Relaxed surfaces of ZrTiCr2Ge2 (P-62m)

Miller indices refer to the conventional cell with roughly a = 6.9 Å, c = 7.1 Å. A slab's termination, or an adsorbate's site, needn't be the most stable one. Unless it was free, the lattice is the bulk crystal's, which may come from another functional.

A (11-22) slab (30 Cr, 30 Ge, 15 Ti and 15 Zr atoms, net moment 70.6 μB), relaxed in r2SCAN with the first 26 atoms held:
90
Lattice="9.958 0 0 0 11.6744 0 0 0 26.2741" pbc="T T F"
Ge 9.377 3.891 11.212
Ge 9.377 7.783 11.212
Ge 4.529 1.946 11.332
Ge 4.529 9.729 11.332
Ge 0.834 0 12.512
Cr 8.268 0 12.462
Cr 3.377 5.837 12.542
Ge 5.813 5.837 12.512
Zr 0.437 5.837 12.943
Ti 5.396 0 12.966
Cr 7.683 4.39 13.098
Cr 7.683 7.284 13.098
Cr 2.792 1.447 13.178
Cr 2.792 10.228 13.178
Zr 9.849 2.412 13.537
Ti 4.88 3.452 13.526
Ti 4.88 8.222 13.526
Zr 9.849 9.263 13.537
Ge 7.096 1.946 13.693
Ge 7.096 9.729 13.693
Ge 2.248 3.891 13.813
Ge 2.248 7.783 13.813
Cr 5.987 5.837 14.942
Cr 1.095 0 15.023
Ge 3.531 0 14.993
Ge 8.51 5.837 14.993
Ge 0.544 5.837 7.331
Ge 5.599 0 7.389
Cr 3.035 0 7.538
Cr 8.098 5.837 7.763
Zr 5.025 5.837 8.118
Cr 7.485 1.469 8.229
Cr 2.391 4.399 8.192
Cr 2.391 7.276 8.192
Cr 7.485 10.205 8.229
Ti 0.024 0 8.257
Ge 1.729 1.98 8.598
Zr 4.533 2.348 8.608
Zr 4.533 9.327 8.608
Ge 1.729 9.695 8.598
Ti 9.505 3.495 8.66
Ge 6.83 3.872 8.726
Ge 6.83 7.803 8.726
Ti 9.505 8.18 8.66
Cr 0.511 5.837 9.89
Cr 5.595 0 10.053
Ge 8.027 0 10.097
Ge 3.07 5.837 10.108
Zr 2.693 0 10.45
Ti 7.651 5.837 10.494
Cr 0.001 1.433 10.561
Cr 0.001 10.242 10.561
Cr 5.067 4.41 10.652
Cr 5.067 7.264 10.652
Ti 7.146 2.419 11.036
Ti 7.146 9.256 11.036
Zr 2.168 3.398 11.055
Zr 2.168 8.276 11.055
Zr 8.037 0 15.447
Ti 3.048 5.837 15.498
Cr 5.398 1.439 15.616
Cr 5.398 10.235 15.616
Cr 0.552 4.408 15.762
Cr 0.552 7.266 15.762
Ti 2.587 2.368 15.974
Zr 7.539 3.44 16.005
Zr 7.539 8.234 16.005
Ti 2.587 9.307 15.974
Ge 4.808 3.898 16.131
Ge 4.808 7.777 16.131
Ge 9.901 1.918 16.229
Ge 9.901 9.757 16.229
Cr 3.612 0 17.473
Cr 8.659 5.837 17.533
Ge 6.141 0 17.615
Ti 0.881 0 17.809
Ge 1.136 5.837 17.803
Cr 3.033 4.311 17.922
Zr 5.717 5.837 17.91
Cr 3.033 7.364 17.922
Cr 8.166 1.468 18.111
Cr 8.166 10.207 18.111
Ti 0.224 3.381 18.3
Ti 0.224 8.294 18.3
Zr 5.212 2.494 18.411
Zr 5.212 9.181 18.411
Ge 2.44 1.964 18.706
Ge 2.44 9.711 18.706
Ge 7.563 3.889 18.828
Ge 7.563 7.785 18.828

A (10-11) slab (18 Cr, 18 Ge, 9 Ti and 9 Zr atoms, net moment 42.3 μB), relaxed in r2SCAN with the first 18 atoms held:
54
Lattice="6.7402 0 0 3.3701 9.3704 0 0 0 28.0299" pbc="T T F"
Zr 4.763 0.595 12.105
Ge 6.74 7.541 12.066
Cr 2.535 2.677 12.529
Ge 3.37 4.965 12.502
Ti 7.356 4.965 12.502
Cr 9.275 7.253 12.475
Ge 6.74 2.388 12.937
Zr 4.763 9.334 12.898
Cr 5.041 6.352 13.606
Ti 4.747 3.479 14.368
Ge 3.37 1.176 14.46
Cr 2.535 5.451 14.738
Cr 5.905 0.843 14.832
Ge 3.37 7.832 14.785
Zr 7.325 7.832 14.785
Ge 6.74 5.117 15.11
Ti 1.377 2.815 15.202
Cr 5.041 9.312 15.964
Ge 6.716 1.856 7.445
Zr 8.031 4.276 7.643
Ge 6.812 8.607 7.716
Cr 2.487 1.578 7.938
Cr 5.869 6.396 8.144
Ti 4.063 8.654 8.108
Ge 3.328 6.056 8.245
Zr 4.771 3.669 8.348
Cr 5.064 0.605 8.986
Ti 8.127 7.142 9.776
Ge 6.733 4.821 9.946
Cr 5.907 9.021 10.073
Ge 3.409 2.085 10.224
Zr 7.34 2.118 10.233
Cr 2.54 4.466 10.25
Ti 4.709 6.453 10.645
Ge 3.358 8.781 10.574
Cr 5.038 3.581 11.408
Ge 3.357 3.887 16.63
Zr 4.733 6.319 16.666
Ge 6.765 1.384 17.038
Ti 3.991 1.324 17.055
Cr 5.901 3.674 17.115
Cr 9.298 8.449 17.125
Ge 6.751 8.104 17.442
Zr 8.125 5.659 17.507
Cr 1.689 2.717 18.269
Ti 4.793 9.201 18.772
Ge 3.441 6.942 19.138
Cr 5.799 1.69 19.269
Zr 3.979 4.117 19.268
Cr 5.944 6.507 19.323
Ge 6.727 4.045 19.569
Ti 8.109 8.588 19.551
Ge 3.295 1.389 19.754
Cr 8.427 5.676 20.426

A (0001) slab (12 Cr, 12 Ge, 6 Ti and 6 Zr atoms, net moment 22.6 μB), relaxed in r2SCAN with the first 18 atoms held:
36
Lattice="6.7402 0 0 -3.3701 5.8372 0 0 0 27.7683" pbc="T T F"
Cr 1.671 0 11.046
Cr -0.835 1.447 11.046
Ge 3.37 1.946 11.017
Ge 0 3.891 11.017
Cr 2.535 4.39 11.046
Ge 0 0 12.938
Zr 3.955 0 12.938
Zr 1.392 2.412 12.938
Zr -1.978 3.425 12.938
Cr 1.671 0 14.83
Cr -0.835 1.447 14.83
Cr 2.535 4.39 14.83
Ge 3.37 1.946 14.859
Ge 0 3.891 14.859
Ge 0 0 16.603
Ti 3.986 0 16.603
Ti 1.377 2.385 16.603
Ti -1.993 3.452 16.603
Cr 1.8 0 7.518
Cr -0.9 1.559 7.518
Ge 3.37 1.946 7.502
Ge 0 3.891 7.502
Cr 2.47 4.278 7.518
Ge 0 0 9.217
Ti 4.002 0 9.308
Ti 1.369 2.371 9.308
Ti -2.001 3.466 9.308
Ge 3.37 1.946 18.311
Ge 0 3.891 18.311
Cr 1.665 0 18.385
Cr -0.833 1.442 18.385
Cr 2.537 4.395 18.385
Zr 3.964 0 20.108
Zr 1.388 2.404 20.108
Zr -1.982 3.433 20.108
Ge 0 0 20.283

A (10-12) slab (24 Cr, 24 Ge, 12 Ti and 12 Zr atoms, net moment 54.2 μB), relaxed in r2SCAN:
72
Lattice="6.7402 0 0 0 13.7849 0 0 0 27.3151" pbc="T T F"
Cr 1.818 1.175 7.687
Zr 4.78 10.903 8.027
Ti 1.348 4.008 8.09
Cr 2.48 6.617 8.203
Ge 6.697 6.224 8.367
Cr 5.84 13.531 8.442
Ge 3.334 13.131 8.503
Ge 6.546 2.056 8.737
Ge 3.314 8.881 8.992
Zr 0.538 8.833 9.118
Ti 3.943 1.948 9.157
Ge 3.489 4.546 9.41
Ge 0.109 11.501 9.557
Cr 5.964 4.194 9.765
Cr 2.575 11.113 9.87
Zr 4.777 6.897 10.287
Ti 1.368 13.778 10.277
Cr 1.653 2.871 10.408
Cr 5.028 9.882 10.617
Zr 1.407 5.939 10.85
Ti 4.757 12.769 10.875
Cr 5.91 1.648 11.171
Cr 2.524 8.643 11.397
Ge 3.364 1.23 11.561
Ge 0 8.226 11.694
Ge 0.022 3.863 12.114
Zr 3.955 3.911 12.11
Ti 0.602 10.799 12.114
Ge 3.362 10.788 12.14
Ge 0.008 13.377 12.537
Ge 3.389 6.573 12.688
Cr 2.531 12.955 12.84
Cr 5.918 6.112 12.907
Zr 1.401 1.858 13.4
Ti 4.756 8.776 13.374
Cr 5.054 11.728 13.6
Cr 1.684 4.909 13.716
Zr 4.771 0.994 13.915
Ti 1.385 7.861 13.941
Cr 2.548 10.525 14.408
Cr 5.901 3.682 14.475
Ge 0.019 10.064 14.627
Ge 3.378 3.26 14.778
Ti 3.972 5.838 15.201
Ge 6.732 5.849 15.175
Zr 0.585 12.726 15.205
Ge 3.392 12.774 15.201
Ge 3.37 8.411 15.621
Ge 6.734 1.622 15.754
Cr 5.894 7.994 15.918
Cr 2.54 1.204 16.144
Ti 1.387 3.868 16.44
Zr 4.777 10.698 16.465
Cr 1.658 6.755 16.698
Cr 5.023 13.766 16.907
Ti 4.738 2.859 17.038
Zr 1.407 9.74 17.028
Cr 5.945 5.524 17.445
Cr 2.594 12.443 17.55
Ge 3.479 5.136 17.758
Ge 0.119 12.091 17.905
Ti 0.573 0.904 18.158
Zr 3.908 7.804 18.197
Ge 6.684 7.756 18.323
Ge 3.176 0.796 18.578
Ge 6.704 3.506 18.812
Cr 2.469 3.106 18.873
Ge 3.327 10.413 18.949
Cr 5.85 10.02 19.112
Ti 4.718 12.629 19.225
Zr 1.41 5.734 19.288
Cr 5.189 1.677 19.629
